Relaxed structures from a DFT study of the coincidence interface of RuAl(110) with Al-terminated α-Al2O3(0001)

They can include metastable forms and reference structures, such as a clean host or a free molecule. Learned potentials proposed many of the starting structures, and made any amorphous part.

A slab (Al74O60Ru34), relaxed in r2SCAN with the first 168 atoms held:
168
Lattice="0 8.4365 0 -11.931 -4.2182 0 0 0 29.4105" pbc="T T F"
Ru -7.899 -1.475 6.44
Al -6.4 0.636 6.461
Ru -10.899 -1.479 6.431
Ru -4.925 -1.483 6.426
Ru -10.9 2.742 6.414
Ru -7.903 2.742 6.398
Ru -4.919 2.747 6.445
Ru -1.942 2.734 6.438
Ru -1.955 6.956 6.446
Al -9.403 0.63 6.457
Al -3.442 0.634 6.48
Al -0.458 0.627 6.482
Al -6.417 4.847 6.47
Al -3.423 4.845 6.488
Al -9.397 4.852 6.464
Al -0.472 4.852 6.478
Al -9.41 -1.475 8.522
Al -6.383 -1.474 8.537
Ru -10.908 0.64 8.537
Ru -7.889 0.623 8.53
Al -9.389 2.738 8.477
Al -6.447 2.748 8.509
Al -3.407 2.743 8.543
Al -0.463 2.733 8.527
Al -3.47 6.961 8.536
Al -0.447 6.961 8.533
Ru -10.877 -3.603 8.558
Ru -4.933 0.649 8.574
Ru -1.958 0.608 8.565
Ru -4.925 4.845 8.555
Ru -7.91 4.865 8.554
Ru -1.946 4.868 8.598
Al -9.402 0.623 10.533
Ru -10.899 -1.475 10.627
Ru -7.875 -1.458 10.611
Al -3.45 0.637 10.648
Al -0.425 0.629 10.59
Ru -7.955 2.746 10.61
Ru -4.957 2.754 10.595
Al -6.422 4.867 10.647
Ru -4.912 -1.469 10.694
Al -6.408 0.642 10.704
Ru -10.887 2.729 10.654
Ru -1.927 2.723 10.671
Al -3.441 4.846 10.685
Al -0.434 4.838 10.702
Al -9.386 4.871 10.671
Ru -1.937 6.94 10.659
Al -9.351 -1.54 12.599
Al -6.444 2.732 12.612
Al -3.609 2.877 12.616
Ru -1.892 0.599 12.731
Ru -10.934 -3.558 12.81
Al -6.484 -1.363 12.782
Ru -10.686 0.609 12.778
Ru -8.072 0.685 12.783
Al -0.374 2.786 12.771
Al -9.447 2.856 12.777
Ru -5 4.94 12.76
Al -3.366 6.906 12.821
Ru -0.471 6.979 12.803
Ru -4.841 0.621 12.945
Ru -7.836 4.847 12.873
Ru -1.903 4.767 12.918
Ru -2.592 1.847 14.478
Al -9.475 -3.01 14.81
Al -6.943 1.261 14.824
Al -0.064 5.528 14.8
Al -9.497 0.031 15.183
Al -7.023 4.306 15.237
Al -0.045 8.395 15.215
Al -4.625 -0.088 15.346
Al -2.481 4.303 15.335
O -8.806 -1.541 15.93
O -6.371 2.679 15.924
O -11.17 0.07 16.034
O -11.159 2.643 16.008
O -10.987 -2.86 16.054
O -1.574 0.046 16.141
O -6.367 0.065 16.089
O -8.564 1.375 16.058
O -1.63 2.769 16.114
O -4.04 4.241 16.116
O -8.781 4.277 16.091
O -6.287 5.637 16.123
O -1.425 5.605 16.121
O -3.922 6.931 16.102
O -3.847 1.378 16.157
Al -11.9 -1.43 16.889
Al -7.158 -1.449 16.89
Al -9.522 2.767 16.884
Al -4.755 2.807 16.92
Al -2.344 7.035 16.939
Al -4.75 5.61 17.185
Al -9.561 -2.879 17.449
Al -2.351 1.36 17.355
Al -7.164 1.345 17.461
Al -11.923 1.37 17.456
O -7.912 -2.724 18.231
O -10.446 -1.435 18.2
O -5.689 -1.426 18.212
O -7.906 -0.17 18.195
O -10.247 1.477 18.21
O -5.506 1.484 18.222
O -0.696 1.498 18.225
O -8.063 2.779 18.206
O -10.28 4.04 18.216
O -5.51 4.049 18.195
O -0.708 4.067 18.235
O -3.094 5.708 18.22
O -3.082 -0.139 18.261
O -3.288 2.765 18.257
O -0.884 6.99 18.261
Al -9.537 -0.041 19.079
Al -4.754 -0.044 19.058
Al -7.128 4.199 19.05
Al -2.4 4.198 19.054
Al -0.001 8.413 19.082
Al -7.126 -1.459 19.512
Al -9.527 2.765 19.525
Al -4.751 2.77 19.518
Al 0 2.766 19.523
Al -2.381 6.976 19.529
O -11.174 -2.948 20.386
O -8.777 -1.342 20.397
O -4.01 -1.347 20.415
O -11.008 -0.05 20.384
O -6.248 -0.049 20.387
O -1.461 -0.05 20.405
O -8.789 1.266 20.379
O -4.03 1.27 20.404
O -11.155 2.868 20.416
O -6.394 2.87 20.402
O -1.616 2.871 20.421
O -8.627 4.169 20.379
O -3.858 4.172 20.399
O -6.408 5.483 20.382
O -1.634 5.487 20.404
Al -9.542 -2.852 21.399
Al -7.153 1.365 21.402
Al -2.386 1.367 21.407
Al -4.768 5.584 21.399
Al 0 5.585 21.41
Al -9.544 -0.048 21.675
Al -4.772 -0.044 21.673
Al -7.158 4.17 21.663
Al -2.385 4.172 21.675
Al -0.002 8.389 21.685
O -10.255 -1.489 22.514
O -5.482 -1.489 22.517
O -7.958 0.053 22.527
O -3.184 0.053 22.534
O -10.409 1.303 22.52
O -5.643 1.305 22.524
O -0.865 1.304 22.53
O -7.871 2.73 22.511
O -3.093 2.731 22.526
O -10.341 4.276 22.531
O -5.574 4.272 22.524
O -0.794 4.274 22.536
O -8.026 5.524 22.51
O -3.254 5.522 22.527
O -0.707 6.947 22.532
Al -7.172 -1.449 22.628
Al -9.561 2.77 22.632
Al -4.787 2.769 22.621
Al -0.016 2.769 22.636
Al -2.401 6.986 22.637

A slab (Al74O60Ru34), relaxed in r2SCAN with the first 168 atoms held:
168
Lattice="0 8.4365 0 -11.931 -4.2182 0 0 0 29.4105" pbc="T T F"
Ru -7.661 -1.287 6.446
Al -6.163 0.822 6.47
Ru -10.671 -1.295 6.427
Ru -4.698 -1.298 6.448
Ru -10.666 2.935 6.413
Ru -7.658 2.925 6.417
Al -9.173 0.817 6.455
Al -3.218 0.817 6.488
Al -0.237 0.818 6.469
Ru -4.686 2.936 6.478
Ru -1.728 2.93 6.46
Al -9.143 5.039 6.45
Al -6.18 5.034 6.498
Al -3.2 5.04 6.517
Al -0.252 5.04 6.483
Ru -1.727 7.147 6.456
Ru -10.631 -3.412 8.523
Al -9.179 -1.287 8.517
Ru -10.687 0.827 8.528
Ru -7.658 0.81 8.528
Al -9.154 2.921 8.483
Al -0.238 2.926 8.535
Al -0.225 7.148 8.534
Al -6.155 -1.292 8.556
Ru -4.705 0.837 8.59
Ru -1.733 0.804 8.558
Al -6.202 2.931 8.557
Al -3.186 2.93 8.591
Ru -7.674 5.044 8.573
Ru -4.696 5.026 8.596
Ru -1.726 5.056 8.619
Al -3.243 7.148 8.555
Al -9.181 0.808 10.51
Al -0.148 0.812 10.508
Ru -10.668 -1.278 10.625
Ru -7.664 -1.293 10.616
Ru -10.656 2.91 10.634
Ru -7.724 2.93 10.628
Ru -4.688 -1.279 10.712
Al -6.203 0.817 10.695
Al -3.237 0.822 10.652
Ru -4.715 2.917 10.685
Ru -1.704 2.884 10.72
Al -9.17 5.049 10.674
Al -6.177 5.042 10.693
Al -3.228 5.024 10.722
Al -0.22 5.028 10.691
Ru -1.719 7.159 10.689
Al -9.146 -1.393 12.616
Ru -7.896 0.839 12.748
Ru -1.534 0.863 12.671
Al -6.239 2.895 12.665
Ru -10.759 -3.374 12.784
Al -6.269 -1.223 12.768
Ru -10.476 0.789 12.793
Al -9.242 3.044 12.768
Al -3.282 3.005 12.789
Al -0.144 3.03 12.768
Ru -4.746 5.096 12.829
Al -3.143 7.149 12.84
Ru -0.227 7.122 12.811
Ru -7.633 5.005 12.886
Ru -1.715 5.013 12.874
Ru -4.696 0.783 12.954
Ru -2.629 1.271 14.554
Al -9.398 -2.95 14.8
Al -6.931 1.326 14.848
Al -0.035 5.555 14.784
Al -9.494 0.068 15.188
Al -6.984 4.334 15.243
Al -0.007 8.408 15.2
Al -2.441 4.204 15.257
Al -4.645 -0.102 15.388
O -8.79 -1.509 15.931
O -6.358 2.707 15.947
O -10.973 -2.856 16.042
O -11.166 0.074 16.031
O -11.151 2.659 16.016
O -1.636 2.687 16.009
O -1.581 0.048 16.129
O -6.374 0.078 16.079
O -8.549 1.399 16.066
O -4.003 4.224 16.091
O -8.764 4.299 16.081
O -1.421 5.585 16.097
O -6.269 5.652 16.148
O -3.928 6.918 16.116
O -3.902 1.341 16.271
Al -11.923 -1.442 16.853
Al -7.149 -1.435 16.903
Al -9.514 2.79 16.883
Al -4.744 2.821 16.929
Al -2.34 6.999 16.929
Al -4.73 5.598 17.182
Al -9.563 -2.868 17.444
Al -11.919 1.36 17.435
Al -2.375 1.363 17.398
Al -7.166 1.359 17.484
O -7.913 -2.713 18.233
O -10.452 -1.432 18.191
O -5.689 -1.412 18.221
O -7.906 -0.16 18.2
O -10.245 1.482 18.205
O -0.703 1.493 18.212
O -8.062 2.796 18.212
O -10.277 4.049 18.211
O -5.498 4.059 18.198
O -0.719 4.054 18.208
O -3.092 5.704 18.221
O -0.884 6.989 18.241
O -3.077 -0.15 18.277
O -5.523 1.496 18.258
O -3.281 2.774 18.27
Al -9.543 -0.037 19.073
Al -4.756 -0.039 19.068
Al -7.124 4.214 19.054
Al -2.393 4.203 19.058
Al 0 8.408 19.075
Al -11.929 -1.452 19.506
Al -7.125 -1.45 19.519
Al -9.525 2.771 19.524
Al -4.754 2.774 19.529
Al -2.384 6.98 19.527
O -11.175 -2.946 20.377
O -8.78 -1.336 20.395
O -4.01 -1.345 20.424
O -11.012 -0.046 20.373
O -6.25 -0.045 20.403
O -1.459 -0.049 20.401
O -8.788 1.272 20.379
O -4.028 1.273 20.411
O -11.157 2.872 20.406
O -6.394 2.882 20.412
O -1.611 2.873 20.418
O -8.628 4.176 20.381
O -3.857 4.176 20.406
O -6.408 5.49 20.386
O -1.632 5.488 20.395
Al -9.542 -2.848 21.395
Al -7.154 1.371 21.409
Al -2.385 1.37 21.409
Al -4.768 5.589 21.407
Al 0 5.588 21.403
Al -9.544 -0.044 21.67
Al -4.772 -0.04 21.683
Al -7.159 4.176 21.668
Al -2.386 4.175 21.676
Al -0.002 8.392 21.678
O -10.257 -1.485 22.507
O -5.482 -1.485 22.528
O -7.961 0.059 22.531
O -3.182 0.058 22.54
O -10.41 1.307 22.512
O -5.642 1.311 22.532
O -0.864 1.306 22.526
O -7.873 2.736 22.517
O -3.091 2.734 22.529
O -10.342 4.279 22.525
O -5.574 4.278 22.531
O -0.794 4.28 22.531
O -8.027 5.531 22.511
O -3.25 5.526 22.53
O -0.705 6.95 22.524
Al -7.173 -1.443 22.633
Al -9.563 2.774 22.631
Al -4.785 2.775 22.627
Al -0.018 2.773 22.621
Al -2.399 6.99 22.639

A slab (Al74O60Ru34), relaxed in r2SCAN with the first 168 atoms held:
168
Lattice="0 8.4365 0 -11.931 -4.2182 0 0 0 29.4105" pbc="T T F"
Ru -9.274 -3.004 6.512
Al -7.778 -0.893 6.526
Al -10.764 -0.896 6.522
Ru -9.284 1.219 6.457
Ru -6.281 1.211 6.49
Ru -3.3 1.209 6.505
Ru -0.327 1.216 6.482
Al -7.777 3.323 6.536
Al -4.782 3.322 6.543
Al -1.83 3.324 6.537
Ru -6.286 5.434 6.488
Ru -3.308 5.435 6.504
Ru -0.33 5.425 6.511
Al -4.794 -0.894 6.566
Al -10.784 3.324 6.551
Al -1.808 7.538 6.568
Al -7.822 1.22 8.532
Al -10.807 -3.007 8.59
Ru -9.269 -0.913 8.609
Ru -6.308 -0.871 8.639
Al -10.736 1.214 8.576
Al -4.784 1.21 8.594
Al -1.788 1.214 8.573
Ru -9.289 3.34 8.615
Ru -6.273 3.301 8.617
Ru -0.327 3.344 8.609
Al -7.753 5.429 8.59
Al -4.802 5.438 8.573
Al -1.833 5.433 8.609
Ru -3.292 -0.89 8.659
Ru -3.304 3.32 8.657
Ru -0.325 7.516 8.67
Al -7.763 3.348 10.628
Ru -9.296 -3.01 10.663
Al -10.779 -0.897 10.651
Al -4.805 -0.905 10.669
Ru -9.253 1.215 10.684
Ru -6.335 1.208 10.686
Ru -3.305 1.221 10.735
Ru -0.354 1.214 10.734
Al -4.8 3.334 10.725
Al -1.788 3.331 10.713
Ru -6.254 5.441 10.705
Ru -0.322 5.447 10.719
Al -7.819 -0.917 10.754
Al -10.77 3.328 10.766
Ru -3.28 5.433 10.756
Al -1.809 7.539 10.788
Al -7.821 5.491 12.66
Al -10.7 -3.09 12.784
Ru -3.439 -0.861 12.843
Al -7.758 1.13 12.812
Al -1.851 1.205 12.846
Al -10.801 1.309 12.765
Ru -4.855 1.262 12.769
Ru -9.107 3.291 12.803
Ru -3.287 3.309 12.843
Ru -0.25 3.317 12.805
Al -4.751 5.401 12.839
Ru -9.429 -0.886 12.854
Ru -6.242 -0.92 12.886
Ru -6.352 3.369 12.871
Ru -1.76 5.375 12.916
Ru -0.356 7.62 13.048
Al -7.806 -1.206 14.712
Al -2.259 6.931 14.849
Al -9.619 2.693 14.967
Al -4.792 2.766 14.971
Al -4.842 -0.248 15.127
Al -7.203 4.175 15.156
Al -2.18 4.16 15.184
Al -0.068 0.041 15.34
O -5.502 1.324 15.882
O -3.187 2.802 15.873
O -7.944 -2.703 16.004
O -5.579 4.123 15.958
O -3.132 -0.177 16.13
O -3.067 5.668 16.143
O -10.393 -1.506 16.232
O -7.889 -0.102 16.231
O -0.836 1.381 16.197
O -10.289 1.5 16.226
O -8.076 2.764 16.195
O -10.303 4.031 16.158
O -0.725 4.134 16.23
O -0.918 7.017 16.232
O -5.586 -1.495 16.25
Al -9.597 -0.062 16.825
Al -2.54 1.432 16.826
Al -4.749 5.426 16.85
Al -9.547 -2.909 16.924
Al -6.928 1.447 16.911
Al -0.068 5.603 16.977
Al -0.064 2.69 17.182
Al -7.007 -1.429 17.41
Al -9.527 2.801 17.549
Al -2.392 7.043 17.474
O -11.012 0.067 18.217
O -10.983 -2.872 18.315
O -8.771 -1.445 18.265
O -6.379 0.132 18.31
O -8.682 1.305 18.31
O -3.83 1.362 18.344
O -1.645 2.647 18.281
O -8.794 4.343 18.277
O -6.205 5.568 18.305
O -1.637 0.033 18.389
O -11.166 2.672 18.377
O -6.432 2.675 18.357
O -3.98 4.312 18.364
O -1.401 5.614 18.358
O -3.97 6.891 18.38
Al -4.729 -0.076 19.119
Al -4.735 2.788 19.06
Al -11.906 4.195 19.146
Al -7.183 4.234 19.123
Al -2.256 4.174 19.059
Al -9.538 -0.058 19.366
Al -2.3 1.324 19.541
Al -9.567 -2.836 19.589
Al -11.906 1.445 19.638
Al -7.197 1.375 19.624
Al -4.701 5.664 19.565
O -5.439 1.426 20.381
O -3.223 2.864 20.381
O -5.587 4.103 20.377
O -0.882 4.193 20.445
O -10.255 -1.356 20.521
O -5.48 -1.291 20.464
O -8.056 -0.022 20.505
O -0.73 1.284 20.519
O -7.913 2.905 20.454
O -10.421 4.202 20.509
O -7.883 5.5 20.453
O -0.705 7.1 20.544
O -3.253 0.012 20.554
O -10.29 1.259 20.553
O -3.131 5.524 20.568
Al -11.902 -1.434 21.492
Al -7.116 -1.403 21.485
Al -9.49 2.777 21.546
Al -2.342 7.015 21.53
Al -4.768 2.766 21.734
Al -7.156 4.161 21.743
Al -2.356 4.24 21.73
Al -4.729 -0.022 21.776
Al -11.878 4.189 21.78
Al -9.474 0.002 21.898
O -6.339 -0.045 22.533
O -1.53 2.848 22.531
O -6.378 5.617 22.507
O -11.202 -2.786 22.633
O -8.616 -1.388 22.646
O -8.759 1.442 22.644
O -6.312 2.829 22.623
O -8.712 4.117 22.629
O -1.634 5.629 22.635
Al -9.51 -2.83 22.745
O -3.869 -1.351 22.658
O -11.108 -0.125 22.654
O -1.526 -0.137 22.665
O -4.025 1.408 22.668
Al -2.321 1.354 22.678
O -11.011 2.848 22.653
O -3.928 4.1 22.655
Al -4.7 5.617 22.739
Al -11.875 1.392 22.777
Al -7.111 1.375 23.246

A slab (Al75O60Ru35), relaxed in r2SCAN with the first 170 atoms held:
170
Lattice="0 8.4365 0 -11.931 -4.2182 0 0 0 29.4105" pbc="T T F"
Ru -10.122 -1.459 6.384
Al -8.622 0.648 6.45
Ru -4.166 -1.461 6.297
Ru -10.076 2.764 6.343
Ru -1.157 6.977 6.32
Al -11.585 -3.576 6.407
Ru -7.164 -1.459 6.358
Al -5.662 0.647 6.414
Al -2.664 0.645 6.398
Al -11.582 0.66 6.404
Ru -7.13 2.756 6.385
Ru -4.154 2.761 6.384
Ru -1.164 2.757 6.355
Al -8.62 4.871 6.442
Al -5.67 4.869 6.407
Al -2.657 4.872 6.396
Al -5.65 -1.462 8.366
Al -11.548 2.762 8.378
Al -2.698 6.976 8.358
Ru -10.108 -3.56 8.532
Al -11.617 -1.458 8.451
Al -8.636 -1.458 8.484
Ru -10.113 0.643 8.532
Ru -7.13 0.63 8.539
Ru -1.163 0.633 8.478
Ru -4.164 0.663 8.489
Al -8.611 2.757 8.463
Al -5.669 2.756 8.486
Al -2.632 2.76 8.46
Ru -4.168 4.849 8.474
Ru -7.135 4.883 8.537
Ru -1.149 4.89 8.477
Ru -1.114 6.969 10.409
Ru -4.224 -1.463 10.455
Al -2.657 0.681 10.538
Al -2.66 4.843 10.497
Al -11.628 -3.542 10.59
Ru -10.099 -1.46 10.641
Ru -7.122 -1.484 10.6
Al -11.598 0.635 10.645
Al -8.631 0.672 10.616
Al -5.628 0.676 10.649
Ru -10.157 2.754 10.599
Ru -7.149 2.768 10.623
Ru -4.15 2.753 10.579
Ru -1.133 2.771 10.588
Al -5.616 4.833 10.639
Al -8.638 4.85 10.648
Al -2.635 7.005 12.204
Al -5.632 -1.472 12.644
Al -2.681 2.759 12.567
Al -11.619 -1.425 12.729
Ru -8.564 -1.384 12.717
Al -5.545 2.738 12.651
Al -8.721 2.777 12.684
Ru -11.714 2.856 12.727
Ru -1.248 4.879 12.741
Ru -10.199 -3.564 12.762
Ru -10.125 0.651 12.825
Ru -7.142 0.695 12.773
Ru -1.227 0.719 12.785
Ru -7.092 4.815 12.818
Ru -3.956 4.92 12.812
Ru -4.035 0.539 12.89
Ru -2.283 6.999 14.448
Al -5.44 4.885 14.649
Al -8.692 5.331 14.59
Al -11.692 1.323 14.659
Al -7.136 1.613 14.906
Al -11.745 -4.136 15.006
Al -2.366 1.378 14.984
Al -9.487 -0.121 15.12
Al -2.479 4.415 15.079
Al -4.744 -0.037 15.22
O -1.708 2.886 15.799
O -1.538 0.009 15.915
O -3.912 1.384 15.973
O -11.161 2.659 16.029
O -8.728 -1.586 16.056
O -11.195 0.084 16.088
O -6.38 0.13 16.144
O -8.559 1.412 16.124
O -4.124 4.288 16.132
O -11.138 -2.807 16.176
O -3.964 -1.396 16.209
O -6.351 2.708 16.233
O -8.758 4.285 16.181
O -6.236 5.623 16.213
O -1.541 5.685 16.161
Al -0.208 2.802 16.789
Al -7.133 -1.339 16.938
Al -4.548 2.682 16.948
Al -9.597 2.758 16.887
Al -7.118 4.197 16.965
Al -2.326 7.233 17.053
Al -9.683 -2.783 17.311
Al -4.673 5.701 17.345
Al -0.029 5.612 17.351
Al -7.087 1.354 17.499
O -10.243 1.538 18.245
O -7.973 2.9 18.233
O -0.754 4.09 18.215
O -7.867 5.602 18.216
O -10.419 -1.395 18.283
O -5.709 -1.398 18.298
O -7.875 -0.142 18.281
O -0.74 1.526 18.34
O -10.255 4.081 18.252
O -5.653 4.17 18.272
O -3.132 5.785 18.328
O -0.905 7.052 18.285
O -3.107 -0.088 18.413
O -5.456 1.524 18.351
O -3.329 2.867 18.375
Al -9.549 0.012 19.085
Al -2.377 1.443 19.125
Al -11.877 4.208 19.073
Al -2.377 4.31 19.104
Al -4.804 -0.036 19.165
Al -7.172 4.273 19.419
Al -11.847 -1.402 19.513
Al -7.126 -1.388 19.618
Al -9.564 2.816 19.567
Al -4.805 2.87 19.66
Al -2.424 6.991 19.677
O -11.009 0.008 20.41
O -1.531 0.103 20.385
O -8.781 1.334 20.418
O -3.87 1.359 20.398
O -1.668 2.815 20.356
O -11.207 2.936 20.429
O -1.643 5.488 20.416
O -11.176 -2.9 20.468
O -8.763 -1.313 20.463
O -4.07 -1.281 20.51
O -6.224 0.027 20.471
O -6.431 2.951 20.514
O -8.663 4.198 20.514
O -3.884 4.262 20.471
O -6.445 5.563 20.544
Al -0.048 5.644 21.444
Al -9.558 -2.809 21.484
Al -7.127 1.431 21.508
Al -4.771 5.629 21.569
Al -9.549 0.02 21.693
Al -0.03 0.01 21.713
Al -4.774 -0.046 21.825
Al -2.453 1.413 21.793
Al -2.467 4.257 21.764
Al -7.142 4.202 21.935
O -10.445 1.357 22.541
O -5.575 1.406 22.527
O -0.823 4.288 22.512
O -0.788 7.011 22.483
O -10.245 -1.419 22.572
O -7.968 0.115 22.58
O -0.856 1.36 22.636
O -3.137 2.825 22.643
O -10.378 4.314 22.598
O -3.24 5.631 22.592
Al -11.928 -1.391 22.734
O -5.53 -1.446 22.656
O -3.195 0.045 22.67
Al -9.597 2.814 22.741
O -7.899 2.753 22.656
O -5.541 4.29 22.661
O -8.061 5.567 22.66
Al -7.218 -1.396 22.785
Al -2.378 7.011 23.237
Al -4.792 2.812 23.268

A slab (Al75O60Ru35), relaxed in r2SCAN with the first 170 atoms held:
170
Lattice="0 8.4365 0 -11.931 -4.2182 0 0 0 29.4105" pbc="T T F"
Ru -9.619 -2.861 6.346
Al -8.112 -0.755 6.377
Ru -9.585 1.368 6.325
Ru -6.609 1.353 6.342
Ru -3.617 1.356 6.349
Ru -6.613 5.583 6.31
Ru -3.623 5.572 6.313
Ru -0.629 5.573 6.343
Al -5.112 -0.752 6.397
Al -11.084 -0.748 6.393
Ru -0.649 1.357 6.362
Al -11.094 3.467 6.42
Al -8.106 3.476 6.388
Al -5.126 3.468 6.374
Al -2.123 3.472 6.386
Al -2.118 7.677 6.409
Al -8.113 -2.854 8.379
Al -11.042 1.36 8.415
Al -8.123 1.367 8.421
Al -5.113 1.359 8.437
Al -2.115 1.359 8.444
Al -5.116 5.584 8.377
Al -2.142 5.571 8.398
Al -11.115 -2.861 8.459
Ru -9.594 -0.753 8.47
Ru -6.624 -0.722 8.471
Ru -3.606 -0.744 8.488
Ru -9.598 3.48 8.491
Ru -6.619 3.458 8.469
Ru -3.632 3.461 8.458
Ru -0.633 3.488 8.493
Ru -0.644 7.659 8.529
Ru -6.648 5.601 10.445
Ru -9.594 -2.856 10.524
Al -5.11 -0.743 10.52
Al -2.167 3.443 10.52
Al -5.122 3.486 10.528
Ru -3.56 5.585 10.521
Ru -0.634 5.583 10.536
Al -11.059 -0.758 10.579
Al -8.121 -0.727 10.591
Ru -3.652 1.346 10.578
Ru -9.585 1.369 10.556
Ru -6.612 1.38 10.572
Ru -0.661 1.36 10.608
Al -11.085 3.488 10.627
Al -8.076 3.478 10.595
Al -2.142 -0.731 10.659
Al -5.208 5.677 12.314
Al -8.12 -2.853 12.536
Al -11.008 -2.876 12.63
Al -11.115 1.399 12.636
Ru -3.636 3.456 12.616
Ru -6.592 -0.71 12.724
Al -2.235 1.316 12.699
Al -8.023 1.409 12.671
Ru -5.118 1.368 12.722
Ru -9.532 3.438 12.714
Ru -0.718 3.416 12.685
Ru -1.998 5.581 12.721
Ru -3.728 -0.789 12.8
Ru -9.61 -0.709 12.791
Ru -6.484 3.605 12.87
Ru -0.657 7.771 12.942
Ru -4.326 5.239 14.388
Al -8.043 -1.031 14.621
Al -11.225 -0.804 14.601
Al -2.119 3.864 14.774
Al -2.368 7.043 14.802
Al -9.567 2.716 14.917
Al -4.773 2.753 14.948
Al -4.927 -0.193 15.076
Al -7.199 4.316 15.136
Al -0.116 0.067 15.262
O -3.141 2.741 15.8
O -5.539 1.384 15.869
O -8.019 -2.613 15.979
O -0.63 4.133 16.022
O -5.539 4.239 15.956
O -3.167 -0.095 16.108
O -10.344 4.087 16.126
O -10.459 -1.394 16.214
O -5.641 -1.419 16.24
O -7.942 -0.012 16.203
O -0.795 1.435 16.212
O -10.333 1.543 16.208
O -8.105 2.834 16.162
O -3.176 5.838 16.215
O -0.966 7.059 16.163
Al -2.535 1.447 16.842
Al -9.591 -2.868 16.912
Al -6.957 1.52 16.886
Al -0.146 5.655 16.917
Al -9.575 0.052 16.951
Al -4.795 5.558 17.02
Al -7.075 -1.359 17.349
Al -0.125 2.728 17.322
Al -2.478 7.106 17.427
Al -9.613 2.873 17.513
O -8.864 -1.354 18.204
O -11.101 0.087 18.202
O -11.036 -2.805 18.302
O -1.711 0.108 18.346
O -6.461 0.201 18.285
O -8.797 1.342 18.287
O -3.894 1.417 18.339
O -11.244 2.724 18.347
O -6.511 2.736 18.325
O -1.711 2.733 18.271
O -8.864 4.404 18.258
O -6.292 5.64 18.288
O -1.453 5.633 18.283
O -4.067 4.365 18.377
O -4.056 6.933 18.391
Al -4.813 -0.017 19.122
Al -0.056 0.021 19.137
Al -4.813 2.836 19.062
Al -7.248 4.293 19.118
Al -2.354 4.262 19.091
Al -9.629 -0.008 19.408
Al -9.639 -2.804 19.606
Al -7.267 1.424 19.616
Al -2.395 1.375 19.556
Al -0.06 5.715 19.618
Al -4.773 5.72 19.658
O -5.57 -1.215 20.441
O -5.519 1.491 20.354
O -3.298 2.909 20.375
O -7.993 2.953 20.431
O -5.68 4.157 20.351
O -0.937 4.242 20.437
O -7.961 5.556 20.43
O -10.329 -1.317 20.511
O -8.136 0.029 20.5
O -3.336 0.05 20.536
O -10.374 1.307 20.542
O -0.795 1.334 20.485
O -10.503 4.242 20.482
O -3.13 5.547 20.489
O -0.791 7.157 20.507
Al -7.166 -1.367 21.499
Al -9.558 2.831 21.531
Al -0.054 2.836 21.483
Al -2.438 7.044 21.526
Al -4.835 2.83 21.743
Al -7.206 4.229 21.741
Al -2.457 4.305 21.749
Al -4.794 -0.016 21.789
Al -0.033 0.019 21.76
Al -9.536 0.048 21.92
O -6.413 0.008 22.527
O -1.613 2.894 22.521
O -6.424 5.671 22.48
O -11.275 -2.742 22.615
O -3.962 -1.376 22.602
O -8.688 -1.346 22.649
O -1.611 -0.083 22.643
O -8.832 1.497 22.644
O -11.087 2.898 22.627
O -6.389 2.878 22.609
O -8.784 4.17 22.603
O -4.028 4.188 22.62
O -1.694 5.683 22.624
O -11.175 -0.082 22.652
O -4.107 1.444 22.662
Al -2.406 1.407 22.735
Al -9.584 -2.784 22.779
Al -0.009 5.655 22.77
Al -7.177 1.429 23.231
Al -4.826 5.658 23.193
